Relaxed structures from a DFT study of these cases:
- Br in place of one Si atom in the top plane of the Si-terminated tetragonal MoSi2(112) surface
- Br in place of one Si atom 0.5 Å below the Si-terminated tetragonal MoSi2(112) surface
- Br in place of one Si atom 2.5 Å below the Si-terminated tetragonal MoSi2(112) surface
- Br in place of one Si atom 4.4 Å below the Si-terminated tetragonal MoSi2(112) surface

They can include metastable forms, forms that only their symmetry keeps from distorting, and reference structures, such as a clean host or a free molecule. Many lattices were held, and may come from another functional. Learned potentials proposed many of the starting structures, and made any amorphous part.

A slab (1 Br, 20 Mo and 47 Si atoms), relaxed in rev-vdW-DF2 with the first 20 atoms held:
68
Lattice="9.0932 0 0 -4.5466 9.0856 0 0 0 24" pbc="T T F"
Si 2.273 3.452 5.5
Si 6.82 3.452 5.5
Si -2.273 7.995 5.5
Si 2.273 7.995 5.5
Si 0 2.289 6.172
Si 4.546 2.289 6.172
Si 0 6.832 6.172
Si 4.546 6.832 6.172
Mo 2.273 1.168 6.82
Mo 6.82 1.168 6.82
Mo -2.273 5.711 6.82
Mo 2.273 5.711 6.82
Si 0 0.047 7.468
Si 4.546 0.047 7.468
Si 0 4.59 7.468
Si 4.546 4.59 7.468
Si 2.273 3.426 8.141
Si 6.82 3.426 8.141
Si -2.273 7.969 8.141
Si 2.273 7.969 8.141
Mo 0.005 2.294 8.79
Mo 4.543 2.294 8.789
Mo 0 6.834 8.784
Mo 4.547 6.834 8.786
Si 2.273 1.163 9.408
Si 6.82 1.159 9.403
Si -2.274 5.703 9.4
Si 2.273 5.701 9.404
Si 0.002 0.007 10.101
Si 4.545 0.006 10.101
Si 0.002 4.549 10.102
Si 4.546 4.55 10.104
Mo 6.816 3.412 10.732
Mo -2.274 7.97 10.737
Mo 2.273 7.966 10.731
Mo 2.276 3.416 10.771
Si 4.543 2.305 11.443
Si 0.003 6.839 11.426
Si 4.541 6.845 11.433
Si 0.007 2.305 11.451
Si 6.821 1.131 12.07
Si 2.272 1.158 12.089
Si -2.279 5.685 12.06
Si 2.277 5.672 12.072
Mo 0.003 0.017 12.715
Mo 4.544 0.012 12.714
Mo -0.016 4.568 12.682
Mo 4.558 4.568 12.698
Si 6.861 3.387 13.277
Si -2.279 7.949 13.29
Si 2.275 7.924 13.292
Si 2.247 3.416 13.447
Si 4.518 2.289 14.171
Si -0.019 6.791 14.175
Si 4.56 6.794 14.167
Si 0.001 2.314 14.267
Mo 6.816 1.099 14.619
Mo -2.275 5.638 14.609
Mo 2.262 5.703 14.61
Mo 2.284 1.079 14.672
Si -0.004 0.015 15.283
Si 4.559 0.015 15.288
Si 0.044 4.557 15.343
Si 4.408 4.57 15.36
Si 6.486 3.331 15.69
Si -2.24 7.819 15.734
Si 2.276 7.882 15.758
Br 2.345 2.24 16.983

A slab (1 Br, 20 Mo and 47 Si atoms), relaxed in rev-vdW-DF2 with the first 20 atoms held:
68
Lattice="9.0932 0 0 -4.5466 9.0856 0 0 0 24" pbc="T T F"
Si 2.273 3.452 5.5
Si 6.82 3.452 5.5
Si -2.273 7.995 5.5
Si 2.273 7.995 5.5
Si 0 2.289 6.172
Si 4.546 2.289 6.172
Si 0 6.832 6.172
Si 4.546 6.832 6.172
Mo 2.273 1.168 6.82
Mo 6.82 1.168 6.82
Mo -2.273 5.711 6.82
Mo 2.273 5.711 6.82
Si 0 0.047 7.468
Si 4.546 0.047 7.468
Si 0 4.59 7.468
Si 4.546 4.59 7.468
Si 2.273 3.426 8.141
Si 6.82 3.426 8.141
Si -2.273 7.969 8.141
Si 2.273 7.969 8.141
Mo 0.002 2.293 8.791
Mo 4.545 2.295 8.793
Mo -0.001 6.835 8.79
Mo 4.549 6.833 8.792
Si 2.274 1.163 9.403
Si 6.819 1.161 9.403
Si -2.273 5.701 9.4
Si 2.273 5.7 9.405
Si 0.001 0.007 10.093
Si 4.55 0.011 10.098
Si 0.002 4.547 10.1
Si 4.544 4.547 10.105
Mo 6.818 3.419 10.74
Mo -2.269 7.968 10.743
Mo 2.271 7.96 10.737
Mo 2.273 3.419 10.766
Si 0.004 2.303 11.437
Si 4.539 2.311 11.446
Si 0.004 6.841 11.426
Si 4.548 6.835 11.429
Si 2.273 1.143 12.066
Si 6.824 1.133 12.067
Si -2.271 5.685 12.066
Si 2.269 5.662 12.088
Mo 4.561 0.012 12.709
Mo -0.008 4.563 12.705
Mo 4.55 4.569 12.727
Mo 4.535 9.084 12.69
Si 6.808 3.386 13.293
Si 2.299 7.921 13.288
Si -2.275 7.955 13.312
Si 2.263 3.404 13.443
Si -0.002 6.814 14.136
Si 0.045 2.279 14.167
Si 4.52 2.253 14.217
Si 4.551 6.816 14.21
Mo 2.263 1.053 14.568
Mo 6.834 1.104 14.615
Mo -2.241 5.68 14.606
Mo 2.247 5.689 14.663
Si 4.472 0.029 15.306
Si 9.059 0.018 15.285
Si 4.852 4.405 15.278
Si 0.083 4.579 15.324
Si 2.028 7.923 15.736
Si 7.183 3.319 15.759
Si -2.431 7.885 15.803
Br 3.288 4.659 16.995

A slab (1 Br, 20 Mo and 47 Si atoms), relaxed in rev-vdW-DF2 with the first 20 atoms held:
68
Lattice="9.0932 0 0 -4.5466 9.0856 0 0 0 24" pbc="T T F"
Si 2.273 3.452 5.5
Si 6.82 3.452 5.5
Si -2.273 7.995 5.5
Si 2.273 7.995 5.5
Si 0 2.289 6.172
Si 4.546 2.289 6.172
Si 0 6.832 6.172
Si 4.546 6.832 6.172
Mo 2.273 1.168 6.82
Mo 6.82 1.168 6.82
Mo -2.273 5.711 6.82
Mo 2.273 5.711 6.82
Si 0 0.047 7.468
Si 4.546 0.047 7.468
Si 0 4.59 7.468
Si 4.546 4.59 7.468
Si 2.273 3.426 8.141
Si 6.82 3.426 8.141
Si -2.273 7.969 8.141
Si 2.273 7.969 8.141
Mo 0.002 2.294 8.788
Mo 4.545 2.293 8.788
Mo -0.002 6.836 8.786
Mo 4.549 6.835 8.786
Si 2.273 1.162 9.405
Si 6.82 1.159 9.404
Si -2.274 5.702 9.403
Si 2.273 5.699 9.403
Si -0.002 0.006 10.099
Si 4.549 0.007 10.1
Si 0.003 4.546 10.103
Si 4.545 4.546 10.105
Mo 6.818 3.413 10.727
Mo -2.273 7.97 10.742
Mo 2.273 7.96 10.731
Mo 2.275 3.416 10.758
Si 0.009 2.305 11.449
Si 4.538 2.306 11.449
Si 0.007 6.836 11.433
Si 4.539 6.84 11.437
Si 6.82 1.134 12.071
Si 2.275 1.151 12.082
Si -2.274 5.685 12.067
Si 2.275 5.664 12.073
Mo 4.554 0.006 12.707
Mo 9.086 0.01 12.703
Mo -0.02 4.557 12.693
Mo 4.566 4.561 12.701
Si 6.839 3.392 13.278
Si -2.277 7.947 13.298
Si 2.277 7.921 13.303
Si 2.263 3.406 13.471
Si 0.022 2.298 14.23
Si 4.514 2.293 14.204
Si -0.007 6.806 14.2
Si 4.55 6.8 14.203
Mo 2.277 1.058 14.593
Mo 6.821 1.109 14.612
Mo -2.272 5.652 14.615
Mo 2.268 5.695 14.583
Si 4.568 0.021 15.284
Si 9.073 0.012 15.272
Si 0.063 4.567 15.33
Si 4.428 4.553 15.348
Si 6.641 3.349 15.701
Si -2.26 7.861 15.758
Si 2.258 7.871 15.907
Br 2.279 7.93 18.189

A slab (1 Br, 20 Mo and 47 Si atoms), relaxed in rev-vdW-DF2 with the first 20 atoms held:
68
Lattice="9.0932 0 0 -4.5466 9.0856 0 0 0 24" pbc="T T F"
Si 2.273 3.452 5.5
Si 6.82 3.452 5.5
Si -2.273 7.995 5.5
Si 2.273 7.995 5.5
Si 0 2.289 6.172
Si 4.546 2.289 6.172
Si 0 6.832 6.172
Si 4.546 6.832 6.172
Mo 2.273 1.168 6.82
Mo 6.82 1.168 6.82
Mo -2.273 5.711 6.82
Mo 2.273 5.711 6.82
Si 0 0.047 7.468
Si 4.546 0.047 7.468
Si 0 4.59 7.468
Si 4.546 4.59 7.468
Si 2.273 3.426 8.141
Si 6.82 3.426 8.141
Si -2.273 7.969 8.141
Si 2.273 7.969 8.141
Mo 0 2.296 8.789
Mo 4.547 2.294 8.79
Mo -0.001 6.836 8.789
Mo 4.548 6.836 8.788
Si 2.273 1.16 9.399
Si 6.818 1.162 9.402
Si -2.27 5.703 9.406
Si 2.271 5.705 9.404
Si -0.001 0.006 10.094
Si 4.545 0.003 10.098
Si 4.549 4.547 10.098
Si -0.002 4.56 10.13
Mo 2.28 3.42 10.743
Mo -2.28 7.966 10.741
Mo 2.278 7.968 10.738
Mo 6.811 3.42 10.757
Si -0.005 2.3 11.401
Si 4.549 2.307 11.42
Si 0.005 6.841 11.438
Si 4.549 6.838 11.421
Si 2.267 1.142 12.066
Si 6.81 1.155 12.077
Si -2.271 5.68 12.077
Si 2.276 5.683 12.074
Mo -0.011 0.021 12.707
Mo 4.539 0.013 12.713
Mo -0.001 4.56 12.692
Mo 4.554 4.564 12.732
Si 2.254 3.432 13.304
Si -2.244 7.929 13.291
Si 2.274 7.934 13.287
Si 6.876 3.431 13.387
Si -0.034 2.251 14.05
Si 4.492 2.268 14.099
Si -0.023 6.741 14.185
Si 4.523 6.827 14.154
Mo 2.246 1.138 14.629
Mo 6.783 1.089 14.627
Mo 2.332 5.645 14.637
Mo -2.318 5.666 14.648
Si 4.443 0.03 15.294
Si 8.983 0.087 15.314
Si 4.504 4.614 15.354
Si 2.041 3.397 15.706
Si 1.947 7.844 15.727
Si -2.662 7.901 15.719
Si 6.33 3.198 15.82
Br -1.119 4.611 16.859

A slab (1 Br, 20 Mo and 47 Si atoms), relaxed in rev-vdW-DF2 with the first 20 atoms held:
68
Lattice="9.0932 0 0 -4.5466 9.0856 0 0 0 24" pbc="T T F"
Si 2.273 3.452 5.5
Si 6.82 3.452 5.5
Si -2.273 7.995 5.5
Si 2.273 7.995 5.5
Si 0 2.289 6.172
Si 4.546 2.289 6.172
Si 0 6.832 6.172
Si 4.546 6.832 6.172
Mo 2.273 1.168 6.82
Mo 6.82 1.168 6.82
Mo -2.273 5.711 6.82
Mo 2.273 5.711 6.82
Si 0 0.047 7.468
Si 4.546 0.047 7.468
Si 0 4.59 7.468
Si 4.546 4.59 7.468
Si 2.273 3.426 8.141
Si 6.82 3.426 8.141
Si -2.273 7.969 8.141
Si 2.273 7.969 8.141
Mo 0 2.297 8.786
Mo 4.547 2.295 8.793
Mo 0 6.832 8.795
Mo 4.548 6.832 8.783
Si 2.274 1.158 9.401
Si 6.818 1.159 9.403
Si -2.272 5.698 9.404
Si 2.271 5.699 9.405
Si 0.002 0 10.09
Si 4.546 0.002 10.1
Si 4.547 4.546 10.098
Si 0.002 4.559 10.147
Mo 2.261 3.417 10.748
Mo 6.832 3.418 10.75
Mo -2.274 7.962 10.732
Mo 2.274 7.962 10.731
Si -0.003 2.306 11.406
Si 4.548 2.303 11.449
Si 4.547 6.83 11.418
Si -0.001 6.847 11.471
Si 2.285 1.135 12.073
Si 6.809 1.132 12.078
Si -2.252 5.684 12.07
Si 2.254 5.687 12.074
Mo 4.547 0.004 12.701
Mo 4.542 4.569 12.675
Mo 4.546 9.081 12.684
Mo 0.004 4.543 12.79
Si 2.414 3.398 13.322
Si 6.672 3.382 13.327
Si -2.245 7.949 13.311
Si 2.253 7.95 13.312
Si -0.005 2.141 13.961
Si 4.552 6.846 14.2
Si -0.013 6.732 14.308
Si 4.546 2.366 14.424
Mo 2.252 1.125 14.596
Mo 6.841 1.111 14.615
Mo -2.336 5.7 14.568
Mo 2.337 5.699 14.593
Si 4.513 0.025 15.246
Si 0.014 0.022 15.307
Si 4.549 4.647 15.361
Si -1.299 3.583 15.468
Si 1.295 3.568 15.465
Si 2.319 7.876 15.76
Si -2.374 7.864 15.87
Br -2.349 7.916 18.153

A slab (1 Br, 20 Mo and 47 Si atoms), relaxed in rev-vdW-DF2 with the first 20 atoms held:
68
Lattice="9.0932 0 0 -4.5466 9.0856 0 0 0 24" pbc="T T F"
Si 2.273 3.452 5.5
Si 6.82 3.452 5.5
Si -2.273 7.995 5.5
Si 2.273 7.995 5.5
Si 0 2.289 6.172
Si 4.546 2.289 6.172
Si 0 6.832 6.172
Si 4.546 6.832 6.172
Mo 2.273 1.168 6.82
Mo 6.82 1.168 6.82
Mo -2.273 5.711 6.82
Mo 2.273 5.711 6.82
Si 0 0.047 7.468
Si 4.546 0.047 7.468
Si 0 4.59 7.468
Si 4.546 4.59 7.468
Si 2.273 3.426 8.141
Si 6.82 3.426 8.141
Si -2.273 7.969 8.141
Si 2.273 7.969 8.141
Mo 0 2.295 8.809
Mo 4.547 2.295 8.809
Mo -0.002 6.839 8.807
Mo 4.549 6.839 8.807
Si 2.273 1.166 9.394
Si 6.82 1.156 9.403
Si -2.274 5.707 9.396
Si 2.273 5.711 9.403
Si -0.005 0.009 10.091
Si 4.55 0.009 10.091
Si 0.004 4.548 10.099
Si 4.542 4.549 10.099
Mo 2.273 3.438 10.758
Mo 6.819 3.412 10.759
Mo -2.274 7.971 10.752
Mo 2.273 7.969 10.767
Si -0.015 2.306 11.44
Si 4.559 2.306 11.44
Si 0.016 6.836 11.422
Si 4.528 6.837 11.422
Si 2.272 1.227 12.029
Si -2.274 5.595 12.022
Si 6.819 1.134 12.091
Si 2.272 5.683 12.1
Mo 0.009 0.007 12.729
Mo 4.534 0.005 12.727
Mo -0.003 4.563 12.733
Mo 4.547 4.563 12.732
Si 2.268 3.41 13.344
Si 6.817 3.388 13.349
Si 2.27 7.94 13.343
Br -2.275 7.949 13.4
Si -0.006 2.291 14.224
Si 4.551 2.292 14.221
Si 0.057 6.778 14.332
Si 4.485 6.78 14.327
Mo 2.27 1.128 14.624
Mo -2.279 5.626 14.643
Mo 6.816 1.094 14.656
Mo 2.271 5.627 14.679
Si -0.009 4.502 15.34
Si 4.556 4.506 15.343
Si 0.02 0.001 15.366
Si -0.03 9.083 15.364
Si 2.298 3.316 15.874
Si 6.82 3.346 15.872
Si 2.264 7.867 15.864
Si -2.304 7.853 16.209

A slab (1 Br, 20 Mo and 47 Si atoms), relaxed in rev-vdW-DF2 with the first 20 atoms held:
68
Lattice="9.0932 0 0 -4.5466 9.0856 0 0 0 24" pbc="T T F"
Si 2.273 3.452 5.5
Si 6.82 3.452 5.5
Si -2.273 7.995 5.5
Si 2.273 7.995 5.5
Si 0 2.289 6.172
Si 4.546 2.289 6.172
Si 0 6.832 6.172
Si 4.546 6.832 6.172
Mo 2.273 1.168 6.82
Mo 6.82 1.168 6.82
Mo -2.273 5.711 6.82
Mo 2.273 5.711 6.82
Si 0 0.047 7.468
Si 4.546 0.047 7.468
Si 0 4.59 7.468
Si 4.546 4.59 7.468
Si 2.273 3.426 8.141
Si 6.82 3.426 8.141
Si -2.273 7.969 8.141
Si 2.273 7.969 8.141
Mo -0.004 2.299 8.797
Mo 4.551 2.297 8.797
Mo 0.006 6.837 8.8
Mo 4.542 6.837 8.792
Si 2.274 1.163 9.391
Si 6.818 1.157 9.403
Si -2.27 5.705 9.393
Si 2.272 5.711 9.403
Si 0.002 0.016 10.092
Si 4.544 0.008 10.099
Si 4.544 4.546 10.098
Si 0.005 4.554 10.1
Mo -2.274 7.972 10.717
Mo 2.277 3.434 10.751
Mo 6.816 3.421 10.759
Mo 2.274 7.973 10.763
Si -0.01 2.316 11.433
Si 4.555 2.289 11.427
Si 4.553 6.848 11.373
Si 0 6.855 11.434
Si 2.267 1.194 12.032
Si -2.258 5.622 12.033
Si 6.823 1.138 12.087
Si 2.258 5.681 12.088
Mo 0.014 0.001 12.716
Mo 4.542 0.02 12.734
Mo 0.002 4.566 12.729
Mo 4.536 4.561 12.731
Si 2.271 3.4 13.336
Si 6.809 3.405 13.354
Si 2.239 7.952 13.351
Br -2.258 7.944 13.632
Si 4.439 6.786 13.969
Si -0.016 2.318 14.177
Si 4.555 2.263 14.2
Si 0.068 6.793 14.399
Mo 6.839 1.089 14.65
Mo 2.256 1.169 14.616
Mo -2.312 5.565 14.639
Mo 2.309 5.652 14.687
Si -0.022 4.53 15.341
Si 4.528 4.461 15.35
Si 4.507 0.049 15.424
Si 0.014 0.084 15.379
Si 2.198 3.329 15.864
Si 6.823 3.305 15.879
Si 2.209 7.908 15.907
Si 4.588 6.785 16.366

A slab (1 Br, 20 Mo and 47 Si atoms), relaxed in rev-vdW-DF2 with the first 20 atoms held:
68
Lattice="9.0932 0 0 -4.5466 9.0856 0 0 0 24" pbc="T T F"
Si 2.273 3.452 5.5
Si 6.82 3.452 5.5
Si -2.273 7.995 5.5
Si 2.273 7.995 5.5
Si 0 2.289 6.172
Si 4.546 2.289 6.172
Si 0 6.832 6.172
Si 4.546 6.832 6.172
Mo 2.273 1.168 6.82
Mo 6.82 1.168 6.82
Mo -2.273 5.711 6.82
Mo 2.273 5.711 6.82
Si 0 0.047 7.468
Si 4.546 0.047 7.468
Si 0 4.59 7.468
Si 4.546 4.59 7.468
Si 2.273 3.426 8.141
Si 6.82 3.426 8.141
Si -2.273 7.969 8.141
Si 2.273 7.969 8.141
Mo 0 2.298 8.832
Mo 4.547 2.299 8.819
Mo 0 6.849 8.811
Mo 4.546 6.825 8.802
Si 2.292 1.156 9.402
Si 6.8 1.155 9.402
Si -2.284 5.712 9.409
Si 2.283 5.712 9.409
Si 4.546 8.992 10.041
Si 0 4.643 10.052
Si 4.547 4.552 10.103
Si 0 9.085 10.109
Mo 2.274 3.426 10.769
Mo 6.817 3.425 10.77
Mo -2.278 7.971 10.772
Mo 2.275 7.971 10.772
Br -0.001 2.296 11.494
Si 4.546 2.309 11.454
Si -0.001 6.844 11.47
Si 4.545 6.842 11.47
Si 2.385 1.096 12.14
Si 6.708 1.097 12.14
Si -2.277 5.682 12.102
Si 2.274 5.681 12.103
Mo -0.002 4.531 12.714
Mo 4.545 4.543 12.718
Mo -0.001 9.067 12.742
Mo 4.545 9.067 12.733
Si 2.29 3.407 13.39
Si 6.8 3.408 13.39
Si -2.289 7.928 13.369
Si 2.287 7.928 13.368
Si 4.546 6.825 14.223
Si 4.545 2.292 14.267
Si -0.001 6.86 14.277
Si -0.002 2.314 14.514
Mo 2.263 1.103 14.668
Mo 6.823 1.103 14.668
Mo -2.271 5.645 14.658
Mo 2.267 5.644 14.658
Si -0.001 4.576 15.339
Si 4.546 4.55 15.327
Si 4.543 9.045 15.33
Si 4.542 0.002 15.355
Si 2.324 3.335 15.922
Si 6.766 3.335 15.921
Si -2.298 7.871 15.902
Si 2.276 7.87 15.9
